Relaxed surfaces of Se3Zn2La6O6Te2 (I-4m2)

Miller indices refer to the conventional cell with roughly a = 4.1 Å, c = 49.2 Å. A slab's termination, or an adsorbate's site, needn't be the most stable one. Unless it was free, the lattice is the bulk crystal's, which may come from another functional.

A (001) slab (12 La, 12 O, 6 Se, 4 Te and 4 Zn atoms), relaxed in r2SCAN with the first 24 atoms held:
38
Lattice="5.7892 0 0 0 5.7892 0 0 0 40.4633" pbc="T T F"
La 0 0 12.345
La 2.895 2.895 12.345
Te 2.895 0 14.444
Te 0 2.895 14.444
La 0 0 16.544
La 2.895 2.895 16.544
O 4.342 1.447 17.743
O 1.447 4.342 17.743
O 1.447 1.447 17.77
O 4.342 4.342 17.77
La 2.895 0 18.974
La 0 2.895 18.974
Se 0 0 20.719
Se 2.895 2.895 20.719
Zn 1.447 1.447 22.177
Zn 4.342 4.342 22.177
Se 2.895 0 23.544
Se 0 2.895 23.544
Zn 4.342 1.447 24.911
Zn 1.447 4.342 24.911
Se 0 0 26.368
Se 2.895 2.895 26.368
La 2.895 0 28.113
La 0 2.895 28.113
Te 0 0 8.108
La 2.895 0 9.919
La 0 2.895 9.92
O 1.471 1.47 11.132
O 4.318 1.47 11.132
O 1.471 4.319 11.132
O 4.318 4.319 11.132
O 1.477 1.418 29.348
O 4.323 1.429 29.314
O 1.466 4.36 29.314
O 4.312 4.371 29.348
La 0 0 30.542
La 2.895 2.895 30.542
Te 0 2.895 32.354

A (1 1 22) slab (36 La, 36 O, 18 Se, 12 Te and 12 Zn atoms), relaxed in r2SCAN:
114
Lattice="5.7892 0 0 0 40.3733 0 0 0 25.4339" pbc="T T F"
Se 0.3 13.289 7.749
Te 5.766 2.979 8.077
La 0.046 6.554 8.053
O 1.434 8.376 8.162
O 4.524 8.414 8.218
Se 0.157 17.367 8.173
La 5.711 35.934 8.244
Te 5.703 32.447 8.279
O 1.274 37.832 8.298
O 4.363 37.834 8.298
La 0.112 10.159 8.517
La 5.662 24.965 8.498
O 1.23 26.844 8.543
O 4.326 26.848 8.544
La 5.715 39.575 8.484
Zn 4.947 15.186 8.553
La 5.679 28.592 8.739
Se 5.508 21.524 8.791
Zn 4.689 19.24 8.897
La 2.891 4.082 9.726
Se 3.061 11.14 9.657
Zn 1.694 13.191 9.708
O 1.483 6.021 9.789
O 4.354 6.005 9.754
La 2.949 7.98 9.875
La 2.813 33.481 9.945
O 1.387 35.46 9.949
O 4.242 35.461 9.948
Te 2.833 0.513 9.965
La 2.818 37.419 9.992
Se 3.041 15.209 10.074
Zn 1.479 17.149 10.223
O 1.356 24.458 10.155
O 4.215 24.491 10.194
Te 2.801 29.938 10.182
La 2.807 22.495 10.25
La 2.779 26.43 10.251
Se 2.874 19.229 10.561
Se 0.095 8.946 11.396
La 5.737 1.899 11.482
O 1.429 3.738 11.59
O 4.311 3.762 11.612
La 5.785 5.658 11.639
Zn 4.408 11.018 11.709
Se 0.156 12.951 11.742
Te 5.71 38.634 11.724
La 5.706 31.296 11.754
O 1.375 33.171 11.814
O 4.247 33.171 11.814
La 5.708 35.038 11.821
Te 5.698 27.679 11.936
Zn 4.489 14.907 12.044
La 5.731 20.296 12.009
O 1.373 22.215 12.065
O 4.251 22.216 12.064
La 5.7 24.062 12.093
Se 0.083 16.991 12.337
Se 2.977 6.686 13.096
La 2.805 39.988 13.341
O 1.357 1.46 13.37
O 4.267 1.462 13.369
La 2.836 3.381 13.425
Zn 1.594 8.769 13.39
Te 2.803 36.37 13.498
La 2.813 29.012 13.613
O 1.352 30.879 13.62
O 4.269 30.879 13.62
Se 3.051 10.725 13.692
Zn 1.514 12.658 13.725
Te 2.815 25.416 13.71
La 2.812 32.753 13.679
La 2.89 18.018 13.795
O 1.417 19.914 13.822
O 4.323 19.939 13.844
Se 2.99 14.73 14.038
La 2.843 21.777 13.952
Se 5.769 4.448 14.873
La 5.701 1.182 15.184
Zn 4.374 6.527 15.211
La 5.674 37.62 15.183
O 1.321 39.559 15.239
Te 5.695 34.111 15.252
O 4.25 39.592 15.279
Se 0.147 8.468 15.36
La 5.712 26.631 15.442
Te 5.727 23.164 15.469
O 1.347 28.589 15.486
O 4.281 28.59 15.485
La 5.707 30.569 15.488
La 0.054 15.696 15.559
O 4.377 17.656 15.645
Zn 4.589 10.486 15.726
O 1.459 17.672 15.68
La 5.785 19.595 15.708
Se 0.167 12.537 15.777
Zn 1.794 4.436 16.537
Se 2.613 2.153 16.643
La 2.784 35.458 16.695
Zn 2.052 8.49 16.881
La 3.006 13.518 16.917
La 2.821 24.475 16.95
O 1.431 37.202 16.89
O 4.125 37.206 16.891
La 2.768 39.085 16.936
O 1.469 26.216 17.136
O 4.169 26.218 17.136
O 1.629 15.263 17.216
La 2.816 28.116 17.19
Te 2.809 31.603 17.155
Se 3.051 6.31 17.261
O 4.329 15.3 17.272
La 2.941 17.123 17.381
Te 2.872 20.698 17.357
Se 3.195 10.388 17.685

A (001) slab (6 La, 6 O, 3 Se, 2 Te and 2 Zn atoms), relaxed in r2SCAN with the first 10 atoms held:
19
Lattice="4.0936 0 0 0 4.0936 0 0 0 38.3637" pbc="T T F"
La 0 0 12.345
Te 2.047 2.047 14.444
La 0 0 16.544
O 2.047 0 17.743
O 0 2.047 17.77
La 2.047 2.047 18.974
Se 0 0 20.719
Zn 0 2.047 22.177
Se 2.047 2.047 23.544
Zn 2.047 0 24.911
Te 0 0 7.806
La 2.047 2.047 9.921
O 2.047 0 11.168
O 0 2.047 11.168
Se 0 0 26.405
La 2.047 2.047 28.052
O 2.047 0 29.309
O 0 2.047 29.344
La 0 0 30.475

A (1 0 11) slab (24 La, 24 O, 12 Se, 8 Te and 8 Zn atoms), relaxed in r2SCAN with the first 38 atoms held:
76
Lattice="4.0936 0 0 -2.0468 33.5127 0 0 0 26.5199" pbc="T T F"
O 2.047 29.727 10.852
O 0 20.705 10.959
O 2.047 11.683 11.066
Se 2.047 33.307 11.336
La 2.047 27.464 11.563
Se 2.047 3.261 11.717
La 0 18.431 11.66
Te 0 24.534 11.668
La 0 30.639 11.68
La 2.047 9.396 11.755
Te 2.047 15.502 11.766
La 2.047 21.604 11.774
La 0 12.571 11.872
Se 0 6.728 12.099
Zn 2.047 0.874 12.315
O 0 28.372 12.386
O 2.047 19.33 12.475
Zn 0 4.274 12.636
O 0 10.288 12.564
O 2.047 26.977 13.884
O 0 17.955 13.991
O 2.047 8.933 14.099
Se 2.047 30.557 14.368
La 2.047 24.714 14.595
Se 2.047 0.511 14.749
La 0 15.681 14.692
Te 0 21.783 14.701
La 0 27.889 14.712
La 2.047 6.646 14.787
Te 2.047 12.752 14.798
La 2.047 18.854 14.807
La 0 9.821 14.904
Se 0 3.978 15.131
Zn 0 31.636 15.347
O 0 25.622 15.419
O 2.047 16.58 15.508
O 0 7.538 15.596
Zn 0 1.524 15.668
O 2.047 32.415 7.864
O 0 23.435 7.968
O 2.047 14.321 8.053
Se 0 2.368 8.348
Se 2.047 5.983 8.571
La 2.047 24.337 8.645
La 2.047 30.259 8.576
La 0 33.436 8.57
La 0 15.162 8.724
Te 2.047 18.368 8.709
La 0 21.159 8.687
Te 0 27.286 8.673
La 2.047 11.957 8.816
Zn 2.047 3.627 9.101
Se 0 9.529 9.169
O 2.047 22.1 9.447
O 0 31.107 9.373
Zn 0 6.937 9.462
O 0 12.994 9.516
O 2.047 24.153 16.958
O 0 15.214 17.053
O 2.047 6.315 17.186
La 2.047 21.788 17.633
La 0 24.915 17.688
La 2.047 4.085 17.797
La 0 12.914 17.758
La 2.047 16.07 17.781
Te 0 18.997 17.776
La 0 7.207 17.883
Te 2.047 10.024 17.904
Se 2.047 27.719 17.874
Se 0 31.388 17.894
Zn 0 28.999 18.087
Zn 2.047 32.749 18.06
Se 0 1.513 18.152
O 0 22.749 18.363
O 2.047 13.844 18.473
O 0 4.919 18.562

A (107) slab (18 La, 18 O, 9 Se, 6 Te and 6 Zn atoms), relaxed in r2SCAN with the first 22 atoms held:
57
Lattice="4.0936 0 0 -2.0468 28.6614 0 0 0 25.9964" pbc="T T F"
Se 2.047 1.423 11.005
La 0 13.847 11.086
Se 2.047 26.615 11.365
La 2.047 10.722 11.645
Se 0 23.146 11.726
O 0 19.544 12.011
Zn 0 27.799 12.049
O 0 11.773 12.252
Te 0 7.881 12.369
O 0 4.001 12.493
Zn 2.047 24.408 12.455
La 2.047 20.611 12.627
La 2.047 5.039 13.092
La 0 17.483 13.184
La 0 1.911 13.65
O 2.047 18.545 13.797
Te 2.047 14.641 13.907
O 2.047 10.75 14.024
O 2.047 2.955 14.252
Se 0 28.038 14.55
La 0 11.801 14.631
Se 2.047 24.569 14.911
Se 2.047 28.425 7.763
Se 0 24.917 8.215
La 2.047 12.569 8.287
O 0 21.433 8.51
O 0 13.494 8.669
Te 0 9.908 8.8
Zn 2.047 26.176 8.836
Zn 2.047 0.254 8.894
O 0 6.019 9.029
La 2.047 22.548 9.002
La 2.047 7.041 9.527
La 0 19.473 9.697
La 0 3.958 10.178
O 2.047 20.532 10.292
Te 2.047 16.75 10.424
O 2.047 12.811 10.526
O 2.047 4.958 10.663
La 2.047 8.598 15.334
O 0 17.453 15.617
O 0 9.735 15.838
Se 0 21.019 15.784
Zn 2.047 22.408 15.753
Zn 0 25.862 15.755
Te 0 5.859 15.883
O 0 2.053 16.006
La 2.047 18.406 16.156
La 2.047 3.047 16.597
La 0 15.359 16.767
O 2.047 16.413 17.285
La 2.047 28.651 17.305
Te 2.047 12.649 17.505
O 2.047 9.054 17.714
O 2.047 1.164 17.807
Se 0 26.397 17.997
La 0 9.982 18.057
